Relaxed structures: P42/mnm V8N(100) on P63/mmc Ti(10-11)

3 cells of V8N(100) on 5 of Ti(10-11), with [01-1] along [4-51-3]; the film is strained by +2.2% and −1.4% in the plane and −0.2% along its normal. The learned potential PET-MAD placed the film on the substrate, for up to three pairs of terminations. DFT then relaxed up to 6 Å on each side of the interface, with the rest of the substrate held and the rest of the film rigid, and the same atoms of each slab alone.

The interface (9 N, 60 Ti and 72 V atoms), relaxed in r2SCAN+rVV10:
141
Lattice="-7.325 -5.2863 0 7.325 -5.2863 0 0 0 38.4" pbc="T T F"
Ti -5.869 -5.401 6.979
Ti -2.938 -5.401 6.979
Ti -0.009 -5.4 6.979
Ti 2.922 -5.401 6.979
Ti 5.852 -5.401 6.979
Ti -1.476 -7.837 7.364
Ti 1.454 -7.837 7.364
Ti -2.941 -2.551 7.364
Ti -0.011 -2.551 7.364
Ti 2.919 -2.551 7.364
Ti 0.001 -9.565 9.006
Ti -4.394 -4.278 9.006
Ti -1.464 -4.278 9.006
Ti 1.466 -4.278 9.006
Ti 4.396 -4.278 9.006
Ti -2.934 -6.689 9.438
Ti -0.004 -6.689 9.438
Ti 2.926 -6.689 9.438
Ti -1.469 -1.403 9.438
Ti 1.461 -1.403 9.438
Ti -1.466 -8.329 11.272
Ti 1.464 -8.329 11.272
Ti -2.931 -3.043 11.272
Ti -0.001 -3.043 11.272
Ti 2.929 -3.043 11.272
Ti -4.395 -5.483 11.641
Ti -1.465 -5.483 11.641
Ti 1.465 -5.483 11.641
Ti 4.395 -5.483 11.641
Ti 0 -0.197 11.641
Ti -2.93 -7.111 13.495
Ti 0 -7.111 13.495
Ti 2.93 -7.111 13.495
Ti -1.465 -1.825 13.495
Ti 1.465 -1.825 13.495
Ti -2.913 -4.258 13.838
Ti 5.859 -4.266 13.838
Ti -5.854 -4.28 13.859
Ti 0.023 -4.261 13.857
Ti 2.933 -4.271 13.87
Ti -4.344 -5.877 15.7
Ti -1.454 -5.857 15.678
Ti -0.031 -0.624 15.699
Ti 1.448 -5.866 15.795
Ti 4.421 -5.876 15.766
Ti 0.008 -8.371 15.992
Ti 2.957 -8.334 16.043
Ti -2.908 -8.355 16.061
Ti -1.442 -3.069 16.092
Ti 1.487 -3.048 16.074
Ti -5.826 -4.739 17.863
Ti 5.829 -4.455 18.037
Ti -1.341 -6.89 18.119
Ti 2.995 -4.743 18.147
Ti -3.048 -4.571 18.113
Ti 0.12 -4.503 18.093
Ti -4.345 -7.245 18.181
Ti 1.491 -7.228 18.234
Ti 4.331 -7.077 18.346
Ti -0.013 -1.709 18.284
V 0.039 -9.709 20.135
V -2.518 -8.058 20.072
V -4.957 -6.066 20.16
V 2.328 -6.338 20.437
V -2.502 -5.585 20.443
V -4.828 -3.581 20.37
V -0.101 -7.26 20.466
V 4.785 -5.453 20.513
V -2.44 -3.062 20.516
V -0.137 -4.754 20.553
V 2.275 -3.64 20.581
V -0.154 -1.978 20.767
N 6.565 -5.514 21.49
N 4.08 -3.792 21.477
N 1.676 -1.96 21.516
V -1.454 -9.158 22.467
V 1.078 -8.175 22.484
V -3.887 -7.392 22.485
V -1.394 -6.459 22.487
V -6.311 -5.589 22.517
V -3.812 -4.652 22.5
V 3.455 -7.389 22.598
V 0.999 -5.627 22.617
V -1.425 -3.87 22.624
V 3.33 -4.898 22.847
V 0.918 -3.114 22.889
V -1.547 -1.338 22.876
V -0.326 -7.525 24.464
V -2.762 -5.764 24.463
V -5.206 -3.983 24.466
V -0.215 -10.01 24.73
V -2.657 -8.255 24.733
V -5.097 -6.478 24.736
V 2.229 -6.506 24.848
V 4.723 -5.546 24.823
V 2.292 -3.78 24.825
V -0.161 -2.017 24.843
V -0.207 -4.744 24.866
V -2.649 -2.984 24.858
N 2.897 -8.183 25.823
N 0.456 -6.421 25.823
N -1.986 -4.659 25.823
V -1.369 -9.053 26.818
V 1.119 -8.086 26.793
V -3.81 -7.291 26.818
V -1.323 -6.324 26.793
V -6.252 -5.529 26.818
V -3.764 -4.561 26.793
V 3.57 -4.581 26.934
V 1.128 -2.819 26.934
V -1.314 -1.057 26.934
V 3.68 -7.063 27.157
V 1.239 -5.301 27.157
V -1.203 -3.539 27.157
V -0.021 -9.763 28.8
V -2.462 -8.001 28.8
V -4.904 -6.239 28.8
V -0.092 -7.224 29.009
V -2.534 -5.462 29.009
V -4.975 -3.7 29.009
V 2.318 -6.377 29.097
V -0.123 -4.614 29.097
V -2.565 -2.852 29.097
V 4.776 -5.449 29.207
V 2.334 -3.687 29.207
V -0.107 -1.925 29.207
N 6.54 -5.567 30.282
N 4.098 -3.805 30.282
N 1.656 -2.043 30.282
V -1.316 -9.008 30.876
V -3.757 -7.246 30.876
V -6.199 -5.484 30.876
V 1.111 -8.139 31.03
V -1.331 -6.377 31.03
V -3.773 -4.615 31.03
V 3.474 -7.346 31.09
V 1.032 -5.584 31.09
V -1.409 -3.822 31.09
V 3.266 -4.985 31.505
V 0.824 -3.223 31.505
V -1.617 -1.461 31.505

The strained slab of P42/mnm V8N(100) alone (9 N and 72 V atoms), relaxed in r2SCAN+rVV10:
81
Lattice="-7.325 -5.2863 0 7.325 -5.2863 0 0 0 25.6" pbc="T T F"
V 0.04 -9.658 7.075
V -2.401 -7.896 7.075
V -4.843 -6.134 7.075
V -0.138 -7.24 7.538
V 2.22 -6.435 7.52
V -2.58 -5.478 7.538
V -0.221 -4.673 7.52
V -5.021 -3.716 7.538
V -2.663 -2.911 7.52
V 4.656 -5.576 7.698
V 2.214 -3.814 7.698
V -0.228 -2.052 7.698
N 6.557 -5.491 8.355
N 4.115 -3.729 8.355
N 1.674 -1.967 8.355
V -1.439 -9.116 9.414
V -3.88 -7.354 9.414
V -6.322 -5.592 9.414
V 1.036 -8.191 9.522
V -1.406 -6.429 9.522
V -3.848 -4.667 9.522
V 3.435 -7.359 9.598
V 0.994 -5.596 9.598
V -1.448 -3.834 9.598
V 3.353 -4.828 9.809
V 0.911 -3.066 9.809
V -1.53 -1.304 9.809
V -0.322 -7.497 11.457
V -2.764 -5.735 11.457
V -5.205 -3.973 11.457
V -0.226 -9.999 11.692
V -2.667 -8.237 11.692
V -5.109 -6.475 11.692
V 2.24 -6.475 11.841
V 4.726 -5.518 11.794
V -0.201 -4.713 11.841
V 2.285 -3.756 11.794
V -2.643 -2.951 11.841
V -0.157 -1.993 11.794
N 2.9 -8.153 12.803
N 0.458 -6.391 12.803
N -1.984 -4.629 12.803
V -1.366 -9.023 13.798
V 1.122 -8.056 13.773
V -3.808 -7.261 13.798
V -1.32 -6.294 13.773
V -6.25 -5.499 13.798
V -3.762 -4.532 13.773
V 3.572 -4.551 13.914
V 1.131 -2.789 13.914
V -1.311 -1.027 13.914
V 3.683 -7.033 14.137
V 1.241 -5.271 14.137
V -1.2 -3.509 14.137
V -0.018 -9.733 15.78
V -2.46 -7.971 15.78
V -4.901 -6.209 15.78
V -0.09 -7.194 15.989
V -2.531 -5.432 15.989
V -4.973 -3.67 15.989
V 2.321 -6.346 16.077
V -0.121 -4.584 16.077
V -2.563 -2.822 16.077
V 4.779 -5.419 16.187
V 2.337 -3.657 16.187
V -0.105 -1.895 16.187
N 6.542 -5.537 17.262
N 4.1 -3.775 17.262
N 1.659 -2.013 17.262
V -1.313 -8.979 17.856
V -3.755 -7.216 17.856
V -6.197 -5.454 17.856
V 1.113 -8.109 18.01
V -1.328 -6.347 18.01
V -3.77 -4.585 18.01
V 3.476 -7.316 18.07
V 1.035 -5.554 18.07
V -1.407 -3.792 18.07
V 3.269 -4.955 18.485
V 0.827 -3.193 18.485
V -1.615 -1.431 18.485

The interface (9 N, 60 Ti and 72 V atoms), relaxed in r2SCAN+rVV10:
141
Lattice="-7.325 -5.2863 0 7.325 -5.2863 0 0 0 38.4" pbc="T T F"
Ti -5.869 -5.401 6.829
Ti -2.938 -5.401 6.829
Ti -0.009 -5.4 6.829
Ti 2.922 -5.401 6.829
Ti 5.852 -5.401 6.829
Ti -1.476 -7.837 7.214
Ti 1.454 -7.837 7.214
Ti -2.941 -2.551 7.214
Ti -0.011 -2.551 7.214
Ti 2.919 -2.551 7.214
Ti 0.001 -9.565 8.856
Ti -4.394 -4.278 8.856
Ti -1.464 -4.278 8.856
Ti 1.466 -4.278 8.856
Ti 4.396 -4.278 8.856
Ti -2.934 -6.689 9.287
Ti -0.004 -6.689 9.287
Ti 2.926 -6.689 9.287
Ti -1.469 -1.403 9.287
Ti 1.461 -1.403 9.287
Ti -1.466 -8.329 11.121
Ti 1.464 -8.329 11.121
Ti -2.931 -3.043 11.121
Ti -0.001 -3.043 11.121
Ti 2.929 -3.043 11.121
Ti -4.395 -5.483 11.49
Ti -1.465 -5.483 11.49
Ti 1.465 -5.483 11.49
Ti 4.395 -5.483 11.49
Ti 0 -0.197 11.49
Ti -2.93 -7.111 13.345
Ti 0 -7.111 13.345
Ti 2.93 -7.111 13.345
Ti -1.465 -1.825 13.345
Ti 1.465 -1.825 13.345
Ti 0.011 -4.249 13.641
Ti 1.425 -9.525 13.736
Ti -2.96 -4.219 13.674
Ti 3.001 -4.332 13.798
Ti 5.861 -4.291 13.754
Ti -1.507 -5.884 15.34
Ti 1.371 -5.914 15.514
Ti -4.348 -5.775 15.487
Ti 1.429 -3.029 15.758
Ti 0.084 -0.564 15.802
Ti -2.825 -8.436 15.873
Ti 4.568 -6.007 15.904
Ti -1.49 -3.095 15.892
Ti 2.779 -8.275 16.004
Ti 0.001 -8.3 16.106
Ti 2.906 -4.592 17.508
Ti 0.155 -4.617 17.59
Ti -4.682 -6.965 17.684
Ti -1.842 -6.774 17.716
Ti -3.134 -4.179 17.981
Ti 1.561 -7.279 18.291
Ti 6.095 -4.437 18.36
Ti -0.508 -1.855 18.359
Ti -5.885 -4.698 18.507
Ti 4.219 -6.619 18.869
V 4.134 -3.354 19.444
V -1.026 -4.445 19.547
V 1.564 -2.909 19.488
V -3.361 -6.14 19.646
V -0.663 -7.249 19.67
V 1.727 -5.305 19.683
V -4.241 -4.285 20.826
V 0.622 -0.837 20.811
V -1.906 -2.639 20.929
V 0.632 -8.908 21.118
V 5.536 -5.407 21.074
V 3.031 -7.154 21.269
V -1.82 -8.108 21.455
V 0.626 -6.315 21.496
V 3.136 -4.569 21.455
V -4.27 -7.165 21.619
V -1.782 -5.397 21.63
V 0.627 -3.621 21.594
N -3.662 -5.354 22.36
N -1.212 -3.593 22.435
N 1.213 -1.82 22.383
V -0.551 -9.839 23.308
V 4.344 -6.303 23.342
V -5.425 -5.428 23.304
V -0.525 -1.906 23.325
V 1.898 -8.082 23.36
V -2.985 -3.695 23.358
V -0.485 -7.264 23.502
V 1.961 -5.493 23.5
V 4.394 -3.725 23.473
V -2.871 -6.471 23.768
V -0.404 -4.716 23.796
V 2.021 -2.94 23.768
V 0.814 -9.134 25.345
V 3.256 -7.372 25.345
V 5.697 -5.61 25.345
V -4.182 -4.574 25.613
V -1.741 -2.812 25.613
V 0.701 -1.05 25.613
V -1.737 -8.122 25.74
V -4.226 -7.154 25.715
V 0.705 -6.359 25.74
V -1.785 -5.392 25.715
V 3.147 -4.597 25.74
V 0.657 -3.63 25.715
N 0.04 -8.024 26.709
N 2.482 -6.262 26.709
N 4.924 -4.5 26.709
V -0.618 -9.699 27.657
V 1.824 -7.936 27.657
V 4.265 -6.174 27.657
V -5.443 -5.385 27.683
V -3.001 -3.623 27.683
V -0.56 -1.861 27.683
V -3.052 -6.211 27.814
V -0.611 -4.449 27.814
V 1.831 -2.687 27.814
V -0.723 -6.934 28.091
V 1.719 -5.172 28.091
V 4.16 -3.41 28.091
V -4.342 -4.343 29.651
V -1.901 -2.58 29.651
V 0.541 -0.818 29.651
V 0.606 -8.852 29.835
V 3.048 -7.09 29.835
V 5.489 -5.327 29.835
V -1.805 -8.01 30.042
V -4.314 -7.007 30.03
V 0.637 -6.248 30.042
V -1.872 -5.245 30.03
V 3.079 -4.486 30.042
V 0.57 -3.483 30.03
N -3.552 -5.48 31.142
N -1.111 -3.718 31.142
N 1.331 -1.956 31.142
V -0.606 -9.77 31.703
V 1.835 -8.008 31.703
V 4.277 -6.246 31.703
V -5.477 -5.37 31.667
V -3.036 -3.608 31.667
V -0.594 -1.846 31.667

The strained slab of P42/mnm V8N(100) alone (9 N and 72 V atoms), relaxed in r2SCAN+rVV10:
81
Lattice="-7.325 -5.2863 0 7.325 -5.2863 0 0 0 25.6" pbc="T T F"
V -2.706 -6.153 6.631
V -0.263 -4.391 6.632
V 2.178 -2.631 6.631
V -0.835 -6.972 6.691
V 1.608 -5.211 6.692
V 4.049 -3.448 6.691
V -4.417 -4.392 8.167
V -1.975 -2.63 8.167
V 0.466 -0.868 8.167
V 0.579 -8.928 8.485
V 3.021 -7.166 8.485
V 5.462 -5.404 8.484
V -1.812 -8.093 8.634
V 0.63 -6.331 8.634
V 3.072 -4.569 8.634
V -4.217 -7.163 8.747
V -1.775 -5.401 8.747
V 0.667 -3.64 8.747
N -3.65 -5.373 9.586
N -1.208 -3.611 9.586
N 1.233 -1.849 9.586
V -5.462 -5.462 10.527
V -3.02 -3.7 10.527
V -0.579 -1.937 10.527
V -0.564 -9.851 10.575
V 1.877 -8.089 10.575
V 4.319 -6.327 10.575
V -0.504 -7.261 10.713
V 1.938 -5.499 10.713
V 4.379 -3.737 10.713
V -2.882 -6.489 10.961
V -0.44 -4.727 10.961
V 2.002 -2.964 10.961
V 0.8 -9.151 12.554
V 3.241 -7.389 12.554
V 5.683 -5.627 12.554
V -4.197 -4.591 12.822
V -1.755 -2.829 12.822
V 0.687 -1.067 12.822
V -1.751 -8.139 12.949
V -4.241 -7.171 12.924
V 0.69 -6.376 12.949
V -1.799 -5.409 12.924
V 3.132 -4.614 12.949
V 0.643 -3.647 12.924
N 0.026 -8.041 13.919
N 2.468 -6.279 13.919
N 4.909 -4.517 13.919
V -0.632 -9.716 14.866
V 1.809 -7.953 14.866
V 4.251 -6.191 14.866
V -5.458 -5.402 14.892
V -3.016 -3.64 14.892
V -0.574 -1.878 14.892
V -3.067 -6.228 15.023
V -0.625 -4.466 15.023
V 1.817 -2.704 15.023
V -0.737 -6.951 15.3
V 1.704 -5.189 15.3
V 4.146 -3.426 15.3
V -4.357 -4.359 16.86
V -1.915 -2.597 16.86
V 0.527 -0.835 16.86
V 0.592 -8.869 17.044
V 3.033 -7.106 17.044
V 5.475 -5.344 17.044
V -4.328 -7.024 17.239
V -1.887 -5.262 17.239
V 0.555 -3.5 17.239
V -1.819 -8.027 17.251
V 0.623 -6.265 17.251
V 3.064 -4.503 17.251
N -3.567 -5.497 18.351
N -1.125 -3.735 18.351
N 1.317 -1.973 18.351
V -0.621 -9.787 18.912
V 1.821 -8.025 18.912
V 4.262 -6.263 18.912
V -5.492 -5.387 18.876
V -3.05 -3.625 18.876
V -0.609 -1.863 18.876

The interface (9 N, 60 Ti and 72 V atoms), relaxed in r2SCAN+rVV10:
141
Lattice="-7.325 -5.2863 0 7.325 -5.2863 0 0 0 38.4" pbc="T T F"
Ti -5.869 -5.401 6.793
Ti -2.938 -5.401 6.793
Ti -0.009 -5.4 6.793
Ti 2.922 -5.401 6.793
Ti 5.852 -5.401 6.793
Ti -1.476 -7.837 7.179
Ti 1.454 -7.837 7.179
Ti -2.941 -2.551 7.179
Ti -0.011 -2.551 7.179
Ti 2.919 -2.551 7.179
Ti 0.001 -9.565 8.821
Ti -4.394 -4.278 8.821
Ti -1.464 -4.278 8.821
Ti 1.466 -4.278 8.821
Ti 4.396 -4.278 8.821
Ti -2.934 -6.689 9.252
Ti -0.004 -6.689 9.252
Ti 2.926 -6.689 9.252
Ti -1.469 -1.403 9.252
Ti 1.461 -1.403 9.252
Ti -1.466 -8.329 11.086
Ti 1.464 -8.329 11.086
Ti -2.931 -3.043 11.086
Ti -0.001 -3.043 11.086
Ti 2.929 -3.043 11.086
Ti -4.395 -5.483 11.455
Ti -1.465 -5.483 11.455
Ti 1.465 -5.483 11.455
Ti 4.395 -5.483 11.455
Ti 0 -0.197 11.455
Ti -2.93 -7.111 13.31
Ti 0 -7.111 13.31
Ti 2.93 -7.111 13.31
Ti -1.465 -1.825 13.31
Ti 1.465 -1.825 13.31
Ti -0.083 -4.273 13.639
Ti 3.078 -4.196 13.583
Ti -1.346 -9.579 13.718
Ti -5.79 -4.295 13.686
Ti -2.955 -4.216 13.842
Ti 4.332 -6.063 15.209
Ti 1.525 -5.665 15.161
Ti -0.256 -2.508 15.638
Ti -4.351 -5.965 15.662
Ti -1.627 -5.975 15.707
Ti 2.563 -8.465 15.91
Ti -7.002 -5.156 16.069
Ti -2.35 -8.766 16.192
Ti 2.233 -3.233 16.163
Ti 0.18 -7.74 16.268
Ti -2.477 -3.669 16.875
Ti 5.392 -6.28 17.297
Ti 0.216 -4.633 17.302
Ti 2.616 -6.059 17.412
Ti 0.991 -1.502 18.267
Ti 1.468 -9.161 18.481
Ti -1.388 -7.04 18.489
Ti 3.631 -3.124 18.544
Ti -3.758 -5.601 18.565
Ti -1.038 -9.728 18.844
V -3.709 -2.882 19.085
V -1.41 -4.676 19.238
V 1.037 -6.631 19.294
V 1.175 -4.002 19.53
V -1.331 -2.165 19.453
V 3.624 -5.658 19.589
N 0.557 -2.186 20.132
N 5.5 -5.668 20.228
N 3.017 -3.913 20.27
V -2.55 -6.601 21.029
V -4.979 -4.861 21.014
V -0.045 -8.327 21.075
V 2.306 -2.244 21.115
V -2.63 -4.051 21.244
V 4.768 -4.007 21.234
V -0.063 -0.538 21.155
V 2.303 -7.569 21.285
V -0.185 -5.785 21.303
V 4.675 -6.793 21.628
V -0.253 -3.256 21.586
V 2.198 -5.038 21.655
V 0.999 -9.453 23.099
V -1.45 -7.679 23.11
V -3.898 -5.924 23.094
V 6.001 -4.873 23.43
V 3.545 -3.104 23.413
V 1.113 -1.359 23.391
V 1.083 -6.698 23.537
V 3.588 -5.714 23.548
V -1.357 -4.937 23.519
V 1.126 -3.954 23.535
V -3.799 -3.173 23.52
V -1.298 -2.197 23.535
N 1.754 -8.361 24.48
N -0.692 -6.593 24.486
N -3.132 -4.833 24.474
V -0.024 -8.262 25.451
V -2.466 -6.5 25.451
V -4.908 -4.738 25.451
V 4.813 -3.943 25.476
V 2.371 -2.181 25.476
V -0.071 -0.419 25.476
V 4.855 -6.522 25.578
V 2.413 -4.76 25.578
V -0.029 -2.998 25.578
V 2.525 -7.247 25.845
V 0.083 -5.485 25.845
V -2.358 -3.723 25.845
V 6.176 -4.62 27.431
V 3.734 -2.858 27.431
V 1.293 -1.096 27.431
V 1.218 -9.143 27.661
V -1.224 -7.381 27.661
V -3.665 -5.618 27.661
V 1.181 -6.535 27.828
V 3.624 -5.624 27.841
V -1.261 -4.772 27.828
V 1.182 -3.862 27.841
V -3.703 -3.01 27.828
V -1.26 -2.1 27.841
N 5.392 -5.742 28.799
N 2.95 -3.98 28.799
N 0.509 -2.218 28.799
V -0.059 -8.345 29.712
V -2.501 -6.583 29.712
V -4.943 -4.821 29.712
V 4.815 -3.947 29.71
V 2.373 -2.185 29.71
V -0.068 -0.423 29.71
V 2.365 -7.455 29.876
V -0.077 -5.693 29.876
V -2.518 -3.931 29.876
V 4.692 -6.721 30.253
V 2.25 -4.959 30.253
V -0.192 -3.197 30.253
V 1.107 -9.298 31.611
V -1.335 -7.536 31.611
V -3.777 -5.774 31.611
V 6.147 -4.721 31.701
V 3.705 -2.959 31.701
V 1.264 -1.197 31.701

The strained slab of P42/mnm V8N(100) alone (9 N and 72 V atoms), relaxed in r2SCAN+rVV10:
81
Lattice="-7.325 -5.2863 0 7.325 -5.2863 0 0 0 25.6" pbc="T T F"
V 1.379 -6.869 6.708
V 3.842 -6.054 6.709
V -1.062 -5.107 6.708
V 1.401 -4.292 6.709
V -3.504 -3.345 6.708
V -1.041 -2.53 6.709
N 5.769 -5.918 7.262
N 3.327 -4.155 7.262
N 0.885 -2.393 7.262
V 0.175 -8.706 8.351
V -2.267 -6.944 8.35
V -4.709 -5.182 8.351
V 5.008 -4.387 8.364
V 2.566 -2.625 8.364
V 0.125 -0.863 8.364
V 2.592 -7.834 8.571
V 0.15 -6.072 8.571
V -2.292 -4.31 8.571
V 2.527 -5.313 8.742
V 0.086 -3.551 8.742
V -2.356 -1.788 8.742
V -1.16 -7.963 10.3
V -3.602 -6.201 10.3
V -6.044 -4.439 10.3
V 6.272 -5.176 10.593
V 3.83 -3.414 10.593
V 1.388 -1.652 10.593
V 3.888 -5.997 10.722
V 1.446 -4.235 10.722
V -0.996 -2.473 10.722
V 1.39 -6.957 10.768
V -1.052 -5.195 10.768
V -3.494 -3.433 10.768
N 2.043 -8.643 11.691
N -0.399 -6.881 11.691
N -2.841 -5.119 11.691
V 0.267 -8.547 12.655
V -2.174 -6.784 12.655
V -4.616 -5.022 12.655
V 5.105 -4.228 12.681
V 2.663 -2.466 12.681
V 0.221 -0.704 12.681
V 5.146 -6.807 12.782
V 2.705 -5.045 12.782
V 0.263 -3.283 12.782
V 2.817 -7.532 13.049
V 0.375 -5.77 13.049
V -2.066 -4.008 13.049
V 6.468 -4.905 14.636
V 4.026 -3.143 14.636
V 1.585 -1.381 14.636
V 1.51 -9.427 14.865
V -0.932 -7.665 14.865
V -3.373 -5.903 14.865
V 1.473 -6.819 15.032
V 3.916 -5.909 15.046
V -0.969 -5.057 15.032
V 1.474 -4.147 15.046
V -3.411 -3.295 15.032
V -0.968 -2.385 15.046
N 5.684 -6.027 16.003
N 3.242 -4.265 16.003
N 0.801 -2.502 16.003
V 0.232 -8.63 16.916
V -2.209 -6.868 16.916
V -4.651 -5.106 16.916
V 5.107 -4.232 16.915
V 2.665 -2.47 16.915
V 0.224 -0.708 16.915
V 2.657 -7.74 17.08
V 0.215 -5.978 17.08
V -2.227 -4.215 17.08
V 2.542 -5.244 17.457
V 0.1 -3.481 17.457
V -2.342 -1.719 17.457
V -1.043 -7.82 18.815
V -3.485 -6.058 18.815
V -5.926 -4.296 18.815
V 6.439 -5.006 18.905
V 3.997 -3.244 18.905
V 1.555 -1.482 18.905
